Relaxed point defects in Hf9Re4Si (P63/mmc)

Each is one defect in a periodic cell, named by the atoms that it adds and removes. Nearby atoms may have rearranged, and its site needn't be the most stable one. Unless it was free, the lattice is the bulk crystal's, which may come from another functional.

One interstitial H atom (HHf18Re8Si2), relaxed in r2SCAN with the lattice free:
29
Lattice="4.2841 7.4203 0 4.2841 -7.4203 0 0 0 -8.6162" pbc="T T T"
Hf 4.284 -4.573 -8.216
Hf 2.5 -1.483 -8.216
Hf 6.069 -1.483 -8.216
H 4.284 2.434 -7.587
Si 4.284 -2.513 -6.48
Hf 4.284 0.556 -6.475
Re 1.399 0.768 -6.491
Re 7.17 0.768 -6.491
Hf 2.658 3.373 -6.475
Hf 5.911 3.373 -6.475
Re 4.284 5.766 -6.491
Hf 4.284 -4.58 -4.756
Hf 2.494 -1.479 -4.756
Hf 6.075 -1.479 -4.756
Re 4.284 7.381 -4.343
Hf 2.491 1.399 -3.907
Hf 6.078 1.399 -3.907
Hf 4.284 4.506 -3.907
Re 4.284 -5.839 -2.185
Hf 2.66 -3.45 -2.183
Hf 5.908 -3.45 -2.183
Re 1.403 -0.849 -2.185
Re 7.165 -0.849 -2.185
Hf 4.284 -0.638 -2.183
Si 4.284 2.434 -2.167
Hf 2.46 1.381 -0.47
Hf 6.108 1.381 -0.47
Hf 4.284 4.541 -0.47
Re 4.284 7.381 -0.031
